Relaxed crystal structures

Tl2Ni3S4 (Fmmm), relaxed in r2SCAN:
{"group": "Fmmm", "cell": {"a": 5.798, "b": 9.986, "c": 12.915}, "sites": [["Tl", "8i", 0, 0, 0.3477], ["Ni", "4a", 0, 0, 0], ["Ni", "8e", 0.25, 0.25, 0], ["S", "16m", 0, 0.1666, 0.1112]]}

NiGeS (R3), relaxed in r2SCAN:
{"group": "R3", "cell": {"a": 7.962, "c": 9.703}, "sites": [["Ni", "3a", 0, 0, 0.991], ["Ni", "9b", 0.178, 0.8366, 0.3344], ["Ge", "3a", 0, 0, 0.379], ["Ge", "9b", 0.4231, 0.3424, 0.4621], ["S", "3a", 0, 0, 0.6178], ["S", "9b", 0.581, 0.6615, 0.5406]]}

NiGeS (Pmn21), relaxed in r2SCAN:
{"group": "Pmn2_1", "cell": {"a": 3.465, "b": 5.652, "c": 4.636}, "sites": [["Ni", "2a", 0, 0.7364, 0.005], ["Ge", "2a", 0, 0.1222, 0.1985], ["S", "2a", 0, 0.3752, 0.803]]}

NiGeS (Cc), relaxed in r2SCAN:
{"group": "Cc", "cell": {"a": 6.64, "b": 5.807, "c": 5.761, "beta": 118.74}, "sites": [["Ni", "4a", 0.25, 0.7312, 0], ["Ge", "4a", 0.2012, 0.0974, 0.8285], ["S", "4a", 0.2902, 0.3834, 0.1625]]}
